Relaxed structures: Fm-3m SrSe(100) on P2/c ScNbO4(010)

5 cells of SrSe(100) on 4 of ScNbO4(010), with [031] along [100]; the film is strained by +3.1% and −2.7% in the plane and +0.2% along its normal. The learned potential PET-MAD placed the film on the substrate, for up to three pairs of terminations. DFT then relaxed up to 6 Å on each side of the interface, with the rest of the substrate held and the rest of the film rigid, and the same atoms of each slab alone.

The interface (32 Nb, 128 O, 32 Sc, 30 Se and 30 Sr atoms), relaxed in r2SCAN+rVV10:
252
Lattice="9.6353 0 0 0.2033 10.1758 0 0 0 53.76" pbc="T T F"
O 3.614 2.811 7.128
O 8.432 2.811 7.128
O 1.344 4.837 7.127
O 6.161 4.837 7.127
O 3.716 7.899 7.128
O 8.533 7.899 7.128
O 1.446 9.924 7.127
O 6.263 9.924 7.127
Sc 4.837 1.281 7.78
Sc 9.655 1.281 7.78
Sc 4.939 6.369 7.78
Sc 9.757 6.369 7.78
Nb 2.477 3.823 8.188
Nb 7.295 3.823 8.188
Nb 2.579 8.911 8.188
Nb 7.397 8.911 8.188
O 3.496 0.254 8.763
O 8.313 0.254 8.763
O 1.362 2.305 8.767
O 6.18 2.305 8.767
O 3.597 5.342 8.763
O 8.415 5.342 8.763
O 1.464 7.393 8.767
O 6.281 7.393 8.767
O 3.542 2.808 9.9
O 8.36 2.808 9.9
O 1.423 4.832 9.9
O 6.24 4.832 9.9
O 3.644 7.896 9.9
O 8.461 7.896 9.9
O 1.524 9.92 9.9
O 6.342 9.92 9.9
Nb 2.436 1.275 10.407
Nb 7.254 1.275 10.407
Nb 2.538 6.363 10.407
Nb 7.355 6.363 10.407
Sc 0.078 3.816 11.095
Sc 4.896 3.816 11.095
Sc 0.18 8.904 11.095
Sc 4.997 8.904 11.095
O 3.683 0.456 11.536
O 8.501 0.456 11.536
O 1.183 2.088 11.536
O 6 2.088 11.536
O 3.785 5.544 11.536
O 8.602 5.544 11.536
O 1.284 7.176 11.536
O 6.102 7.176 11.536
O 3.739 3.017 12.789
O 8.556 3.017 12.789
O 1.231 4.614 12.789
O 6.049 4.614 12.789
O 3.841 8.105 12.789
O 8.658 8.105 12.789
O 1.333 9.702 12.789
O 6.151 9.702 12.789
Sc 0.025 1.272 13.183
Sc 4.843 1.272 13.183
Sc 0.127 6.36 13.183
Sc 4.945 6.36 13.183
Nb 2.485 3.816 13.939
Nb 7.303 3.816 13.939
Nb 2.587 8.904 13.939
Nb 7.404 8.904 13.939
O 3.47 0.313 14.386
O 8.287 0.313 14.386
O 1.399 2.231 14.386
O 6.216 2.231 14.386
O 3.571 5.401 14.386
O 8.389 5.401 14.386
O 1.5 7.319 14.386
O 6.318 7.319 14.386
O 3.521 2.857 15.578
O 8.338 2.857 15.578
O 1.45 4.775 15.578
O 6.267 4.775 15.578
O 3.622 7.944 15.578
O 8.44 7.944 15.578
O 1.551 9.863 15.578
O 6.369 9.863 15.578
Nb 2.434 1.272 16.025
Nb 7.252 1.272 16.025
Nb 2.536 6.36 16.025
Nb 7.354 6.36 16.025
Sc 0.076 3.816 16.781
Sc 4.894 3.816 16.781
Sc 0.178 8.904 16.781
Sc 4.996 8.904 16.781
O 3.688 0.473 17.176
O 8.506 0.473 17.176
O 1.181 2.071 17.176
O 5.998 2.071 17.176
O 3.79 5.561 17.176
O 8.607 5.561 17.176
O 1.282 7.158 17.176
O 6.1 7.158 17.176
O 3.739 3.017 18.461
O 8.556 3.017 18.461
O 1.231 4.614 18.461
O 6.049 4.614 18.461
O 3.841 8.105 18.461
O 8.658 8.105 18.461
O 1.333 9.702 18.461
O 6.151 9.702 18.461
Sc 0.025 1.272 18.856
Sc 4.843 1.272 18.856
Sc 0.127 6.36 18.856
Sc 4.945 6.36 18.856
Nb 2.485 3.816 19.612
Nb 7.303 3.816 19.612
Nb 2.587 8.904 19.612
Nb 7.404 8.904 19.612
O 3.47 0.313 20.059
O 8.287 0.313 20.059
O 1.399 2.231 20.059
O 6.216 2.231 20.059
O 3.571 5.401 20.059
O 8.389 5.401 20.059
O 1.5 7.319 20.059
O 6.318 7.319 20.059
O 3.521 2.857 21.25
O 8.338 2.857 21.25
O 1.45 4.775 21.25
O 6.267 4.775 21.25
O 3.622 7.944 21.25
O 8.44 7.944 21.25
O 1.551 9.863 21.25
O 6.369 9.863 21.25
Nb 2.434 1.272 21.698
Nb 7.252 1.272 21.698
Nb 2.536 6.36 21.698
Nb 7.354 6.36 21.698
Sc 0.076 3.816 22.454
Sc 4.894 3.816 22.454
Sc 0.178 8.904 22.454
Sc 4.996 8.904 22.454
O 3.688 0.473 22.848
O 8.506 0.473 22.848
O 1.181 2.071 22.848
O 5.998 2.071 22.848
O 3.79 5.561 22.848
O 8.607 5.561 22.848
O 1.282 7.158 22.848
O 6.1 7.158 22.848
O 3.7 2.948 24.03
O 6.093 4.683 24.026
O 8.573 3.048 24.102
O 1.211 4.583 24.102
O 3.809 8.006 24.099
O 1.32 9.673 24.147
O 6.185 9.802 24.099
O 8.668 8.136 24.151
Sc 0.033 1.279 24.469
Sc 9.752 6.353 24.468
Sc 4.821 1.306 24.659
Sc 4.974 6.324 24.658
Nb 2.396 3.64 25.197
Nb 7.393 3.996 25.198
Nb 2.505 8.719 25.238
Nb 7.487 9.091 25.244
O 8.325 0.465 25.72
O 1.409 2.061 25.711
O 6.174 2.552 25.749
O 3.605 5.096 25.731
O 8.379 5.571 25.715
O 1.458 7.17 25.714
O 6.211 7.685 25.799
O 3.773 10.134 25.791
O 3.647 2.455 26.619
O 6.132 5.195 26.607
O 6.176 0.044 26.785
O 3.595 7.613 26.791
O 8.461 2.991 26.872
O 1.333 4.631 26.873
O 8.452 8.106 27.049
O 1.526 9.706 27.038
Sc 4.901 3.816 27.337
Sc 4.99 8.914 27.333
Nb 2.493 1.062 27.448
Nb 7.303 1.496 27.424
Nb 2.482 6.139 27.412
Nb 7.278 6.584 27.459
Sc 9.704 3.82 28.193
O 3.775 0.15 28.439
O 6.214 2.646 28.379
O 3.601 5.02 28.353
O 5.983 7.492 28.444
Sc 0.193 8.902 28.35
O 1.592 2.271 28.514
O 8.181 5.362 28.509
O 8.438 0.554 28.572
O 1.326 7.05 28.569
Se 1.87 9.749 30.802
Sr 2.896 2.701 30.909
Se 9.664 3.768 30.93
Sr 6.793 4.809 30.894
Se 8.019 7.956 30.865
Sr 4.96 8.834 30.951
Sr 8.524 0.78 31.127
Sr 1.157 6.75 31.12
Se 5.68 1.671 31.218
Se 4.002 5.831 31.229
Se 2.848 2.708 34.097
Se 6.838 4.801 34.093
Sr 7.825 7.843 34.093
Se 4.943 8.845 34.104
Sr 2.065 9.848 34.094
Se 8.643 0.727 34.183
Sr 5.738 1.736 34.185
Sr 9.662 3.762 34.172
Sr 3.95 5.778 34.19
Se 1.05 6.797 34.181
Sr 8.637 0.705 37.263
Se 5.766 1.723 37.263
Sr 2.896 2.74 37.263
Se 9.661 3.758 37.263
Sr 6.791 4.775 37.263
Se 3.921 5.793 37.263
Sr 1.05 6.811 37.263
Se 7.815 7.828 37.263
Sr 4.945 8.846 37.263
Se 2.075 9.863 37.263
Se 8.637 0.705 40.395
Sr 5.766 1.723 40.395
Se 2.896 2.74 40.395
Sr 9.661 3.758 40.395
Se 6.791 4.775 40.395
Sr 3.921 5.793 40.395
Se 1.05 6.811 40.395
Sr 7.815 7.828 40.395
Se 4.945 8.846 40.395
Sr 2.075 9.863 40.395
Sr 8.642 0.709 43.529
Se 5.769 1.721 43.503
Sr 2.902 2.744 43.529
Se 9.663 3.756 43.503
Sr 6.797 4.78 43.529
Se 3.923 5.791 43.503
Sr 1.056 6.815 43.529
Se 7.817 7.826 43.503
Sr 4.951 8.85 43.529
Se 2.077 9.861 43.503
Se 8.639 0.704 46.648
Sr 5.769 1.722 46.562
Se 2.899 2.739 46.648
Sr 9.664 3.757 46.562
Se 6.794 4.774 46.648
Sr 3.924 5.792 46.562
Se 1.053 6.81 46.648
Sr 7.818 7.827 46.562
Se 4.948 8.845 46.648
Sr 2.078 9.862 46.562

The strained slab of Fm-3m SrSe(100) alone (30 Se and 30 Sr atoms), relaxed in r2SCAN+rVV10:
60
Lattice="9.6353 0 0 0.2033 10.1758 0 0 0 28.8" pbc="T T F"
Se 5.763 1.723 6.581
Se 9.657 3.757 6.582
Se 3.917 5.793 6.582
Se 7.811 7.827 6.581
Se 2.071 9.862 6.581
Sr 8.634 0.705 6.666
Sr 2.891 2.738 6.668
Sr 6.785 4.776 6.666
Sr 1.047 6.808 6.667
Sr 4.941 8.844 6.666
Se 8.63 0.703 9.726
Sr 5.761 1.722 9.698
Se 2.89 2.74 9.724
Sr 9.656 3.757 9.697
Se 6.784 4.775 9.724
Sr 3.916 5.792 9.698
Se 1.044 6.81 9.726
Sr 7.812 7.83 9.697
Se 4.94 8.846 9.725
Sr 2.071 9.863 9.698
Sr 8.63 0.705 12.833
Se 5.759 1.723 12.833
Sr 2.889 2.74 12.833
Se 9.654 3.758 12.833
Sr 6.784 4.775 12.833
Se 3.914 5.793 12.833
Sr 1.043 6.811 12.833
Se 7.809 7.828 12.833
Sr 4.938 8.846 12.833
Se 2.068 9.863 12.833
Se 8.63 0.705 15.965
Sr 5.759 1.723 15.965
Se 2.889 2.74 15.965
Sr 9.654 3.758 15.965
Se 6.784 4.775 15.965
Sr 3.914 5.793 15.965
Se 1.043 6.811 15.965
Sr 7.809 7.828 15.965
Se 4.938 8.846 15.965
Sr 2.068 9.863 15.965
Sr 8.636 0.71 19.099
Se 5.762 1.721 19.074
Sr 2.895 2.745 19.099
Se 9.656 3.756 19.074
Sr 6.79 4.78 19.099
Se 3.916 5.791 19.074
Sr 1.049 6.815 19.099
Se 7.811 7.826 19.074
Sr 4.944 8.85 19.099
Se 2.07 9.861 19.074
Sr 5.762 1.722 22.133
Sr 9.657 3.757 22.133
Sr 3.917 5.792 22.133
Sr 7.811 7.827 22.133
Sr 2.071 9.863 22.133
Se 8.632 0.704 22.219
Se 2.892 2.739 22.219
Se 6.787 4.774 22.219
Se 1.046 6.81 22.219
Se 4.941 8.845 22.219
